Relaxed surfaces of CsTaW8S12Se6 (P63/mmc)

Miller indices refer to the conventional cell with roughly a = 9.7 Å, c = 17.7 Å. A slab's termination, or an adsorbate's site, needn't be the most stable one. Unless it was free, the lattice is the bulk crystal's, which may come from another functional.

A (0001) slab (2 Cs, 24 S, 12 Se, 2 Ta and 16 W atoms), relaxed in r2SCAN+rVV10 with the first 19 atoms held:
56
Lattice="9.6914 0 0 -4.8457 8.393 0 0 0 31.3813" pbc="T T F"
Cs 0 0 14.313
Se -1.636 4.651 17.068
Se 1.636 4.651 17.068
Se 0 7.485 17.068
S 0 1.889 17.2
S 3.237 1.869 17.204
S 6.454 1.869 17.204
S 4.846 4.655 17.204
S -3.21 7.449 17.2
S 3.21 7.449 17.2
Ta 0 0 18.752
W 3.216 0.027 18.752
W 6.475 0.027 18.752
W 1.632 2.772 18.752
W 4.846 2.798 18.752
W 8.06 2.772 18.752
W 0 5.595 18.752
W 3.261 5.594 18.752
W 6.43 5.594 18.752
Se 4.846 0.908 8.337
Se 3.209 3.742 8.337
Se 6.482 3.742 8.337
S 1.626 0.939 8.459
S 8.065 0.939 8.459
S 0 3.74 8.479
S -1.606 6.523 8.479
S 1.606 6.523 8.479
S 4.846 6.515 8.459
Ta 0 0 10.016
W -1.585 2.794 10.019
W 1.585 2.794 10.019
W 4.846 2.798 10.022
W -3.218 5.623 10.019
W 0 5.595 10.032
W 3.218 5.623 10.019
W -1.633 8.369 10.019
W 1.633 8.369 10.019
S 1.638 0.946 11.571
S 8.053 0.946 11.571
S 0 3.732 11.572
S -1.614 6.527 11.572
S 1.614 6.527 11.572
S 4.846 6.501 11.571
Se 4.846 0.908 11.702
Se 3.209 3.743 11.702
Se 6.482 3.743 11.702
S 0 1.893 20.305
S 3.237 1.869 20.3
S 6.455 1.869 20.3
S 4.846 4.655 20.3
S -3.206 7.446 20.305
S 3.206 7.446 20.305
Se -1.636 4.651 20.434
Se 1.636 4.651 20.434
Se 0 7.484 20.434
Cs 0 0 22.998

A (10-12) slab (4 Cs, 48 S, 24 Se, 4 Ta and 32 W atoms), relaxed in r2SCAN+rVV10 with the first 38 atoms held:
112
Lattice="9.6914 0 0 0 24.4344 0 0 0 27.5128" pbc="T T F"
Se 0 20.046 12.229
S 3.21 20.117 12.346
S 6.481 20.117 12.346
S 1.609 24.303 12.432
S 4.846 24.32 12.421
S 8.083 24.303 12.432
Ta 0 9.677 12.727
W 3.216 9.658 12.746
W 6.475 9.658 12.746
W 1.629 21.913 12.707
Ta 4.846 21.894 12.727
W 8.062 21.913 12.707
S 0 7.251 13.032
S 3.237 7.268 13.021
S 6.454 7.268 13.021
S 1.636 11.454 13.107
S 8.056 11.454 13.107
Se 4.846 11.525 13.224
Se 1.636 18.099 14.289
Se 8.055 18.099 14.289
S 4.846 18.201 14.379
S 3.21 22.374 14.48
S 6.481 22.374 14.48
Se 0 22.494 14.544
W 1.632 7.773 14.741
W 8.06 7.773 14.741
W 4.846 7.755 14.76
W 0 19.972 14.76
W 3.261 19.971 14.761
W 6.43 19.971 14.761
Se 1.636 5.258 14.949
Se 8.055 5.258 14.949
S 4.846 5.354 15.046
S 3.237 9.518 15.148
S 6.454 9.518 15.148
S 0 9.508 15.166
Cs 4.846 0.686 15.776
Cs 0 12.903 15.776
Se 4.846 2.925 7.108
S 1.563 2.957 7.44
S 8.128 2.957 7.44
S 1.517 14.859 7.617
S 8.174 14.859 7.617
S 4.846 14.363 8.025
Se 3.183 24.055 8.13
Se 6.509 24.055 8.13
S 0 24 8.241
W 4.846 1.379 8.74
W 1.441 1.346 8.838
W 8.251 1.346 8.838
Se 3.21 11.132 8.768
Se 6.481 11.132 8.768
W 2.823 13.523 8.844
W 6.868 13.523 8.844
S 0 11.147 8.911
W 0 13.443 8.916
Cs 0 5.457 9.937
S 1.623 22.074 10.299
S 4.846 22.1 10.272
S 8.069 22.074 10.299
Se 3.209 1.993 10.541
Se 6.483 1.993 10.541
S 0 1.877 10.625
W 1.594 11.615 10.717
W 4.846 11.647 10.702
W 8.098 11.615 10.717
W 0 23.818 10.721
W 3.204 23.836 10.713
W 6.488 23.836 10.713
Cs 4.846 17.17 10.76
Se 4.846 9.122 10.889
S 1.631 9.196 10.959
S 8.061 9.196 10.959
S 0 13.42 11.196
Se 3.198 13.574 11.23
Se 6.493 13.574 11.23
S 0 16.223 16.33
S 3.278 16.243 16.345
S 6.413 16.243 16.345
S 4.846 20.487 16.496
Se 1.627 20.519 16.62
Se 8.064 20.519 16.62
W 3.254 5.837 16.786
W 6.437 5.837 16.786
W 0 5.85 16.775
W 1.629 18.002 16.81
W 8.062 18.002 16.81
W 4.846 18.093 16.755
Se 0 3.202 16.911
S 3.198 3.384 17.087
S 6.493 3.384 17.087
S 4.846 7.594 17.176
Se 1.643 7.709 17.265
Se 8.049 7.709 17.265
Ta 0 16.031 18.643
W 3.568 16.286 18.638
W 6.123 16.286 18.638
S 0 18.403 18.628
S 3.251 18.551 18.578
S 6.441 18.551 18.578
W 1.484 3.981 18.732
W 8.207 3.981 18.732
Ta 4.846 3.873 18.801
S 1.793 14.69 19.112
S 7.898 14.69 19.112
S 3.216 5.626 19.261
S 6.475 5.626 19.261
Se 0 5.837 19.424
S 4.846 2.186 20.202
S 1.651 2.529 20.255
S 8.041 2.529 20.255
Se 4.846 15.093 20.355

A (10-11) slab (8 Cs, 96 S, 48 Se, 8 Ta and 64 W atoms), relaxed in r2SCAN+rVV10 with the first 98 atoms held:
224
Lattice="19.3827 0 0 4.8457 19.6396 0 0 0 31.5559" pbc="T T F"
W 1.585 2.817 12.618
W 4.846 2.818 12.616
W 8.107 2.817 12.618
W 11.276 2.817 12.618
W 14.537 2.818 12.616
W 17.798 2.817 12.618
Se 3.209 0.891 12.751
Se 6.482 0.891 12.751
Se 12.901 0.891 12.751
Se 16.173 0.891 12.751
S 9.691 1.016 12.805
S 19.383 1.016 12.805
S 8.056 13.847 13.691
S 11.327 13.847 13.691
S 17.747 13.847 13.691
S 21.018 13.847 13.691
Se 4.846 13.951 13.78
Se 14.537 13.951 13.78
W 3.216 12.028 13.905
W 6.475 12.028 13.905
Ta 9.691 12.04 13.881
W 12.908 12.028 13.905
W 16.166 12.028 13.905
Ta 19.383 12.04 13.881
S 9.691 3.815 14.128
S 19.383 3.815 14.128
Se 3.209 3.937 14.19
Se 6.482 3.937 14.19
Se 12.901 3.937 14.19
Se 16.173 3.937 14.19
S 3.237 9.841 14.909
S 6.454 9.841 14.909
S 9.691 9.829 14.925
S 12.928 9.841 14.909
S 16.146 9.841 14.909
S 19.383 9.829 14.925
W 9.691 1.622 15.146
W 19.383 1.622 15.146
W 3.214 1.611 15.169
W 6.477 1.611 15.169
W 12.905 1.611 15.169
W 16.169 1.611 15.169
S 6.454 19.465 15.324
S 9.691 19.469 15.304
S 12.928 19.465 15.324
S 16.146 19.465 15.324
S 19.383 19.469 15.304
S 22.62 19.465 15.324
Cs 9.691 16.053 15.778
Cs 19.383 16.053 15.778
S 3.237 12.64 16.232
S 6.454 12.64 16.232
S 12.928 12.64 16.232
S 16.146 12.64 16.232
S 9.691 12.636 16.252
S 19.383 12.636 16.252
W 4.846 10.844 16.41
W 14.537 10.844 16.41
W 8.06 10.855 16.387
W 11.323 10.855 16.387
W 17.751 10.855 16.387
W 21.014 10.855 16.387
S 1.609 2.625 16.647
S 4.846 2.637 16.631
S 8.083 2.625 16.647
S 11.3 2.625 16.647
S 14.537 2.637 16.631
S 17.774 2.625 16.647
Se 8.055 8.529 17.366
Se 11.328 8.529 17.366
Se 17.746 8.529 17.366
Se 21.019 8.529 17.366
S 4.846 8.651 17.428
S 14.537 8.651 17.428
W 1.629 0.438 17.651
Ta 4.846 0.426 17.675
W 8.062 0.438 17.651
W 11.321 0.438 17.651
Ta 14.537 0.426 17.675
W 17.754 0.438 17.651
Se 4.846 18.155 17.776
Se 14.537 18.155 17.776
S 8.056 18.259 17.865
S 11.327 18.259 17.865
S 17.747 18.259 17.865
S 21.018 18.259 17.865
S 4.846 11.45 18.751
S 14.537 11.45 18.751
Se 8.055 11.575 18.805
Se 11.328 11.575 18.805
Se 17.746 11.575 18.805
Se 21.019 11.575 18.805
W 3.261 9.649 18.938
W 6.43 9.649 18.938
W 9.691 9.648 18.94
W 12.952 9.649 18.938
W 16.122 9.649 18.938
W 19.383 9.648 18.94
S 8.232 14.081 7.235
S 14.406 14.237 7.189
S 20.946 15.283 7.278
S 4.933 15.424 7.998
S 17.683 15.433 8.011
S 11.283 15.726 8.196
S 3.185 4.884 8.296
S 6.495 4.891 8.296
S 12.859 4.896 8.307
S 16.166 4.891 8.289
S 9.686 5.5 8.394
S 19.38 5.498 8.387
W 6.695 14.367 8.941
W 15.929 14.363 8.931
W 9.622 14.33 9.037
W 13.008 14.368 8.986
W 22.205 14.458 9.008
W 19.692 14.423 9.059
Se 6.457 12.1 9.708
Se 12.877 12.076 9.727
Se 16.186 12.104 9.699
Se 3.211 12.165 9.68
S 19.396 12.26 9.802
S 9.721 12.184 9.864
Cs 4.709 18.632 9.858
Se 4.85 2.011 10.099
Se 14.53 2.014 10.098
Ta 9.699 4.122 10.118
Ta 19.396 4.131 10.114
S 1.615 2.27 10.192
S 8.076 2.287 10.197
S 11.307 2.279 10.2
S 17.764 2.289 10.187
W 3.361 3.986 10.199
W 6.325 3.993 10.2
W 13.048 3.994 10.206
W 16.01 3.994 10.194
Cs 9.694 8.167 10.767
Cs 19.385 8.202 10.756
S 9.67 15.063 11.234
S 19.39 15.105 11.234
Se 6.542 15.239 11.212
Se 16.113 15.23 11.196
W 14.516 13.223 11.346
W 4.875 13.283 11.332
W 17.769 13.267 11.343
Se 12.936 15.239 11.252
Se 22.59 15.273 11.258
W 8.095 13.216 11.36
W 20.989 13.243 11.386
W 11.299 13.252 11.363
S 1.649 5.076 11.601
S 8.044 5.075 11.597
S 11.336 5.079 11.606
S 17.736 5.071 11.59
Se 4.842 5.298 11.689
Se 14.537 5.3 11.693
Se 4.844 10.937 12.315
Se 14.538 10.894 12.343
S 17.751 11.053 12.346
S 8.056 11.014 12.373
S 11.325 11.034 12.367
S 21.018 11.028 12.363
S 3.211 1.438 19.193
S 6.477 1.413 19.21
S 12.903 1.432 19.189
S 16.173 1.452 19.183
Se 19.384 1.529 19.241
Se 9.691 1.572 19.213
Se 9.691 7.166 19.863
Se 19.387 7.168 19.867
S 12.892 7.387 19.95
S 3.197 7.391 19.954
S 6.492 7.395 19.966
S 16.185 7.391 19.959
W 4.816 18.823 20.224
W 11.305 18.839 20.213
W 8.086 18.862 20.17
W 14.558 18.883 20.21
W 17.775 18.854 20.193
W 20.979 18.89 20.196
Se 6.484 16.832 20.298
Se 16.138 16.866 20.303
Se 22.532 16.867 20.343
S 9.684 17 20.322
S 19.405 17.043 20.322
Se 12.961 16.876 20.36
Cs 4.843 4.264 20.8
Cs 14.535 4.299 20.789
Ta 4.832 8.335 21.442
Ta 14.53 8.344 21.438
W 8.219 8.472 21.362
W 11.18 8.472 21.35
W 17.903 8.473 21.356
W 20.868 8.48 21.357
S 3.23 10.196 21.364
S 6.464 10.177 21.369
S 12.922 10.187 21.356
S 16.153 10.179 21.358
Se 9.699 10.452 21.458
Se 19.378 10.456 21.457
S 14.507 0.282 21.692
Cs 4.982 13.474 21.698
S 4.833 0.206 21.754
Se 11.351 0.391 21.829
Se 17.771 0.366 21.848
Se 1.634 0.301 21.876
Se 8.042 0.362 21.857
W 6.869 17.648 22.548
W 9.382 17.683 22.497
W 19.452 17.776 22.519
W 13.145 17.742 22.625
W 16.066 17.738 22.57
W 22.379 17.738 22.615
S 4.849 6.968 23.169
S 14.542 6.966 23.162
S 11.369 7.57 23.249
S 8.062 7.575 23.267
S 17.733 7.575 23.26
S 21.043 7.582 23.26
S 17.791 16.379 23.36
S 11.392 16.672 23.545
S 4.758 16.682 23.558
S 8.128 16.823 24.278
S 20.842 18.024 24.321
S 14.668 17.869 24.367

A (11-22) slab (6 Cs, 72 S, 36 Se, 6 Ta and 48 W atoms), relaxed in r2SCAN+rVV10 with the first 62 atoms held:
168
Lattice="16.786 0 0 0 20.2285 0 0 0 29.138" pbc="T T F"
W 0.027 0.794 12.441
W 5.594 0.816 12.402
W 11.165 0.793 12.443
W 2.799 10.93 12.402
W 8.366 10.909 12.441
W 14.014 10.907 12.443
Se 3.742 8.673 13.021
Se 4.651 18.787 13.021
Cs 8.393 5.471 13.138
S 9.337 8.788 13.085
S 14.917 8.779 13.111
Cs 0 15.585 13.138
S 10.262 18.894 13.111
S 15.842 18.902 13.085
S 1.869 2.163 13.165
S 7.449 2.154 13.191
S 0.944 12.268 13.191
S 6.524 12.277 13.165
Se 13.044 2.269 13.254
Se 12.135 12.384 13.254
W 2.772 0.035 13.832
W 8.42 0.034 13.834
W 5.621 10.149 13.832
W 16.759 10.148 13.834
W 13.987 0.013 13.873
W 11.192 10.127 13.873
Se 0.908 7.889 14.458
S 6.504 8.005 14.521
S 12.131 8.009 14.523
Se 7.485 18.003 14.458
S 1.889 18.119 14.521
S 13.048 18.123 14.523
S 10.262 1.383 14.594
S 15.842 1.4 14.573
Se 4.651 1.516 14.635
S 9.337 11.514 14.573
S 14.917 11.497 14.594
Se 3.742 11.63 14.635
W 2.798 9.368 15.265
Ta 8.393 9.368 15.265
W 13.988 9.368 15.265
Ta 0 19.482 15.265
W 5.595 19.482 15.265
W 11.191 19.482 15.265
Se 3.742 7.105 15.894
S 14.917 7.238 15.935
Se 4.651 17.219 15.894
S 10.262 17.352 15.935
S 1.889 0.616 16.008
S 13.048 0.612 16.006
S 9.337 7.221 15.956
S 6.504 10.731 16.008
S 12.131 10.726 16.006
S 15.842 17.335 15.956
Se 7.485 0.732 16.072
Se 0.908 10.846 16.072
W 5.621 8.586 16.697
W 11.192 8.608 16.656
W 16.759 8.587 16.695
W 2.772 18.7 16.697
W 8.42 18.701 16.695
W 13.987 18.723 16.656
Se 5.067 3.761 7.618
Se 3.326 13.875 7.618
S 16.012 3.316 7.989
S 9.167 13.43 7.989
S 10.186 3.191 8.065
S 14.993 13.305 8.065
W 3.116 2.831 8.587
W 5.277 12.945 8.587
Se 13.09 0.949 8.673
Se 12.089 11.063 8.673
S 1.968 0.848 8.777
S 7.217 0.973 8.802
S 6.425 10.962 8.777
S 1.176 11.087 8.802
Cs 0.067 7.711 8.961
Cs 8.326 17.825 8.961
W 0.254 2.352 9.589
W 11.382 2.359 9.605
W 8.139 12.467 9.589
W 13.797 12.473 9.605
W 5.397 2.286 9.702
W 2.996 12.401 9.702
Se 15.902 0.156 10.132
Se 9.277 10.271 10.132
S 10.226 0.296 10.219
S 14.953 10.41 10.219
S 4.62 0.141 10.29
S 7.261 3.751 10.293
Se 13.068 3.926 10.333
S 3.773 10.256 10.29
S 1.132 13.865 10.293
Se 12.111 14.041 10.333
S 2.007 3.782 10.37
S 6.386 13.896 10.37
Ta 8.256 1.638 10.935
Ta 0.137 11.752 10.935
W 14.021 1.6 11.008
W 11.158 11.715 11.008
W 2.809 1.522 11.085
W 5.584 11.636 11.085
Se 12.123 9.457 11.617
Se 13.056 19.571 11.617
S 10.235 2.934 11.681
Se 15.919 3.095 11.738
S 6.549 9.525 11.713
S 0.937 9.57 11.69
S 14.944 13.048 11.681
Se 9.26 13.209 11.738
S 1.844 19.639 11.713
S 7.456 19.684 11.69
S 4.639 2.944 11.815
S 3.754 13.058 11.815
S 6.569 6.444 17.226
S 1.824 16.558 17.226
Cs 16.773 3.166 17.388
Se 12.094 6.315 17.421
S 0.985 6.466 17.406
S 9.355 9.946 17.442
S 14.902 9.933 17.429
Cs 8.406 13.281 17.388
Se 13.085 16.429 17.421
S 7.408 16.58 17.406
S 10.277 20.047 17.429
S 15.824 20.06 17.442
Se 3.735 10.065 17.494
Se 4.658 20.179 17.494
W 2.879 7.801 18.145
W 8.337 7.835 18.067
W 14.045 7.799 18.122
W 0.056 17.949 18.067
W 5.514 17.915 18.145
W 11.134 17.913 18.122
S 3.896 5.587 18.668
S 4.497 15.701 18.668
Se 9.097 5.406 18.791
S 14.996 5.663 18.785
S 6.571 9.294 18.786
Se 16.082 15.52 18.791
S 10.183 15.777 18.785
S 1.822 19.408 18.786
S 0.99 9.17 18.864
S 7.403 19.284 18.864
Se 12.093 9.181 19
Se 13.086 19.295 19
W 5.748 7.161 19.297
W 2.645 17.276 19.297
Ta 16.744 7.094 19.517
Ta 8.435 17.208 19.517
W 10.886 7 19.567
W 14.293 17.114 19.567
S 14.996 8.437 20.275
S 3.904 8.553 20.28
S 10.183 18.551 20.275
S 4.489 18.668 20.28
W 7.749 6.464 20.546
Se 9.101 8.51 20.505
W 0.644 16.578 20.546
Se 16.078 18.625 20.505
W 3.345 6.398 20.715
W 5.048 16.513 20.715
S 1.179 6.036 21.333
Se 12.041 6.073 21.254
S 7.214 16.15 21.333
Se 13.138 16.187 21.254
S 5.566 5.954 21.509
S 2.827 16.068 21.509

A (0001) slab (4 Cs, 48 S, 24 Se, 4 Ta and 32 W atoms), relaxed in r2SCAN+rVV10:
112
Lattice="9.6914 0 0 0 16.786 0 0 0 34.1359" pbc="T T F"
Cs 0 0 8.288
Se 1.638 4.66 10.927
Se 8.053 4.66 10.927
Se 0 7.489 10.927
Se 3.211 13.041 10.933
Se 6.48 13.041 10.933
Se 4.846 15.88 10.933
S 3.221 7.46 11.046
S 6.47 7.46 11.046
S 4.846 10.27 11.049
S 0 1.897 11.057
S 3.238 1.876 11.064
S 6.453 1.876 11.064
S 4.846 4.664 11.064
S 1.609 10.262 11.069
S 8.082 10.262 11.069
S 0 13.046 11.068
S 1.638 15.842 11.059
S 8.053 15.842 11.059
Ta 0 0.004 12.611
W 3.217 0.033 12.613
W 6.475 0.033 12.613
W 1.633 2.778 12.611
W 4.846 2.805 12.611
W 8.058 2.778 12.611
W 0 5.598 12.611
W 3.261 5.606 12.608
W 6.431 5.606 12.608
W 1.635 8.417 12.61
Ta 4.846 8.395 12.608
W 8.056 8.417 12.61
W 0 11.19 12.618
W 3.22 11.162 12.612
W 6.471 11.162 12.612
W 1.584 13.987 12.615
W 4.846 13.992 12.616
W 8.107 13.987 12.615
S 0 1.894 14.162
S 3.237 1.876 14.16
S 6.454 1.876 14.16
S 4.846 4.664 14.157
S 3.212 7.452 14.167
S 6.48 7.452 14.167
S 1.612 10.26 14.161
S 4.846 10.28 14.169
S 8.08 10.26 14.161
S 0 13.05 14.164
S 1.634 15.847 14.164
S 8.057 15.847 14.164
Se 1.638 4.657 14.295
Se 8.053 4.657 14.295
Se 0 7.488 14.294
Se 3.21 13.043 14.298
Se 6.481 13.043 14.298
Se 4.846 15.883 14.298
Cs 0 0.006 17.073
Cs 4.846 8.387 17.063
Se 4.846 0.905 19.842
Se 3.208 3.736 19.841
Se 6.484 3.736 19.841
Se 0 9.296 19.838
Se 1.636 12.136 19.838
Se 8.056 12.136 19.838
S 1.634 0.941 19.969
S 8.057 0.941 19.969
S 0 3.729 19.979
S 1.608 6.517 19.976
S 4.846 6.499 19.974
S 8.083 6.517 19.976
S 3.211 9.332 19.971
S 6.48 9.332 19.971
S 4.846 12.129 19.972
S 0 14.899 19.966
S 3.234 14.919 19.975
S 6.457 14.919 19.975
W 1.585 2.787 21.528
W 4.846 2.795 21.525
W 8.106 2.787 21.528
W 0 5.588 21.524
W 3.212 5.615 21.525
W 6.479 5.615 21.525
W 1.629 8.36 21.523
Ta 4.846 8.389 21.525
W 8.062 8.36 21.523
W 0 11.187 21.52
W 3.261 11.192 21.521
W 6.43 11.192 21.521
W 1.625 14.017 21.524
W 4.846 13.989 21.518
W 8.066 14.017 21.524
Ta 0 16.784 21.528
W 3.211 16.762 21.526
W 6.481 16.762 21.526
S 1.624 0.933 23.089
S 8.067 0.933 23.089
S 0 3.729 23.072
S 1.608 6.517 23.072
S 4.846 6.496 23.079
S 8.084 6.517 23.072
S 3.207 9.337 23.077
S 6.484 9.337 23.077
S 4.846 12.133 23.068
S 0 14.909 23.087
S 3.237 14.917 23.067
S 6.455 14.917 23.067
Se 4.846 0.904 23.208
Se 3.208 3.733 23.209
Se 6.484 3.733 23.209
Se 0 9.299 23.203
Se 1.634 12.138 23.203
Se 8.057 12.138 23.203
Cs 4.846 8.393 25.848

A (10-12) slab (8 Cs, 96 S, 48 Se, 8 Ta and 64 W atoms), relaxed in r2SCAN+rVV10:
224
Lattice="19.3827 0 0 0 24.4344 0 0 0 28.5779" pbc="T T F"
S 4.701 17.255 7.48
Se 11.182 18.553 7.62
Se 8.48 7.043 7.725
Se 10.831 7.042 7.735
Se 1.963 6.59 7.76
Se 17.235 6.572 7.784
Se 1.703 18.533 7.793
S 5.756 6.423 8.056
S 13.543 6.417 8.071
S 14.505 18.157 8.465
Se 7.909 18.706 8.598
S 19.332 3.344 8.794
S 9.65 3.854 8.754
S 6.449 3.331 8.907
S 12.849 3.32 8.915
S 16.087 3.332 8.922
S 3.201 3.36 8.91
Se 18.002 19.253 9.031
Se 9.643 14.807 9.214
W 3.122 17.15 9.245
W 6.188 17.123 9.16
W 9.881 17.212 9.214
W 12.414 17.202 9.217
W 7.673 5.32 9.284
W 11.628 5.312 9.293
S 6.441 14.847 9.325
S 12.85 14.952 9.327
Se 19.339 14.985 9.284
W 1.54 5.038 9.357
W 17.73 5.024 9.369
S 3.123 14.868 9.368
S 16.221 15.138 9.35
W 0.25 17.389 9.368
W 16.398 17.471 9.351
W 4.863 5.003 9.517
W 14.439 4.989 9.523
Cs 19.257 22.733 9.721
Cs 9.617 9.742 10.136
S 9.652 5.888 10.769
Se 14.478 1.342 10.865
S 1.569 1.376 10.936
Se 4.815 1.376 10.859
S 17.725 1.36 10.942
S 8.078 1.542 10.914
S 11.218 1.524 10.921
S 19.329 5.686 10.992
S 3.133 5.616 11.07
S 16.152 5.587 11.096
Ta 4.805 15.369 11.138
W 8.008 15.403 11.118
Ta 14.527 15.545 11.11
Ta 9.654 3.375 11.243
S 6.386 5.709 11.217
S 12.917 5.683 11.228
W 11.233 15.388 11.165
W 1.6 15.457 11.206
W 17.75 15.566 11.22
W 12.868 3.246 11.343
Ta 19.333 3.154 11.331
W 6.433 3.273 11.333
W 3.122 3.183 11.351
W 16.164 3.154 11.361
S 4.795 12.956 11.444
S 8.04 13.008 11.419
S 11.257 13.007 11.428
S 14.519 13.121 11.404
S 17.734 13.17 11.437
S 1.539 13.068 11.453
S 6.39 17.213 11.481
S 12.771 17.302 11.495
S 3.239 17.247 11.562
Se 9.62 17.355 11.616
S 16.134 17.374 11.62
Se 0.077 17.443 11.774
Se 3.198 23.847 12.9
Se 16.105 23.792 12.902
Se 6.474 23.896 12.899
Se 12.821 23.854 12.91
S 19.349 23.9 12.99
S 9.64 24.002 12.992
S 17.736 3.619 13.117
S 1.544 3.651 13.106
S 11.255 3.738 13.065
S 8.055 3.763 13.054
W 6.435 13.498 13.149
W 12.856 13.569 13.133
Se 4.762 3.809 13.17
Se 14.532 3.762 13.19
W 3.179 13.544 13.158
W 9.644 13.499 13.165
W 16.119 13.632 13.154
W 19.342 13.605 13.188
W 8.077 1.355 13.345
Se 16.141 11.121 13.346
W 17.751 1.223 13.363
W 1.537 1.255 13.357
W 4.812 1.304 13.377
W 11.225 1.33 13.351
W 14.492 1.251 13.385
Se 3.147 11.04 13.372
Se 6.453 10.985 13.376
Se 12.863 11.051 13.36
S 9.653 11.093 13.479
S 19.329 11.208 13.465
S 8.032 15.263 13.524
S 1.61 15.317 13.603
S 4.832 15.254 13.579
S 11.225 15.279 13.564
S 14.46 15.344 13.553
S 17.736 15.373 13.614
Cs 9.678 6.451 14.289
Cs 19.295 6.451 14.289
Cs 4.994 18.669 14.289
Cs 14.194 18.669 14.289
S 1.61 22.021 14.975
S 14.46 21.993 15.025
S 17.736 21.964 14.964
S 4.832 22.084 14.999
S 11.225 22.058 15.014
S 19.329 1.695 15.113
S 9.653 1.81 15.099
S 8.032 22.075 15.054
Se 16.141 1.782 15.232
Se 3.147 1.863 15.206
Se 6.453 1.918 15.202
Se 12.863 1.851 15.218
W 8.077 11.547 15.233
W 1.537 11.648 15.221
W 4.812 11.599 15.201
W 11.225 11.572 15.227
W 14.492 11.651 15.193
W 17.751 11.68 15.215
Se 4.762 9.093 15.408
Se 14.532 9.141 15.388
W 16.119 23.705 15.424
W 19.342 23.732 15.39
W 3.179 23.794 15.42
W 6.435 23.839 15.428
W 9.644 23.838 15.413
W 12.856 23.768 15.445
S 8.055 9.14 15.524
S 11.255 9.165 15.513
S 1.544 9.252 15.472
S 17.736 9.283 15.461
S 9.64 13.335 15.586
S 19.349 13.437 15.588
Se 6.474 13.442 15.679
Se 3.198 13.49 15.678
Se 12.821 13.483 15.668
Se 16.105 13.545 15.676
Se 0.077 19.894 16.804
Se 9.62 19.982 16.962
S 16.134 19.963 16.958
S 3.239 20.09 17.016
S 12.771 20.035 17.083
S 6.39 20.124 17.097
S 17.734 24.167 17.141
S 1.539 24.27 17.125
S 11.257 24.331 17.15
S 4.795 24.381 17.134
W 6.433 9.629 17.245
W 3.122 9.719 17.227
W 12.868 9.657 17.235
W 16.164 9.749 17.217
Ta 19.333 9.749 17.247
S 14.519 24.216 17.174
S 8.04 24.329 17.158
Ta 9.654 9.527 17.335
S 6.386 7.194 17.361
S 12.917 7.22 17.35
W 17.75 21.771 17.358
W 1.6 21.88 17.372
W 11.233 21.949 17.413
Ta 4.805 21.968 17.44
S 3.133 7.286 17.508
S 16.152 7.316 17.482
Ta 14.527 21.792 17.468
W 8.008 21.934 17.46
S 19.329 7.217 17.586
S 1.569 11.526 17.642
S 17.725 11.543 17.636
S 8.078 11.361 17.664
S 11.218 11.379 17.657
Se 4.815 11.527 17.719
Se 14.478 11.561 17.713
S 9.652 7.015 17.809
Cs 9.617 3.16 18.442
Cs 19.257 14.604 18.857
W 4.863 7.9 19.061
W 14.439 7.914 19.055
W 1.54 7.865 19.22
W 17.73 7.878 19.209
W 0.25 19.948 19.21
W 16.398 19.866 19.227
S 16.221 22.199 19.228
S 3.123 22.469 19.21
W 7.673 7.583 19.293
W 11.628 7.591 19.285
W 3.122 20.187 19.333
S 12.85 22.385 19.251
Se 19.339 22.352 19.293
S 6.441 22.49 19.253
W 9.881 20.125 19.364
W 12.414 20.135 19.361
W 6.188 20.214 19.418
Se 9.643 22.53 19.364
Se 18.002 18.084 19.547
S 3.201 9.543 19.668
S 6.449 9.571 19.671
S 12.849 9.582 19.663
S 16.087 9.571 19.656
S 9.65 9.049 19.824
S 19.332 9.559 19.784
Se 7.909 18.631 19.98
S 14.505 19.18 20.113
S 5.756 6.48 20.522
S 13.543 6.485 20.507
Se 10.831 5.86 20.843
Se 1.963 6.313 20.818
Se 17.235 6.33 20.794
Se 1.703 18.804 20.785
Se 8.48 5.86 20.853
Se 11.182 18.784 20.958
S 4.701 20.082 21.098
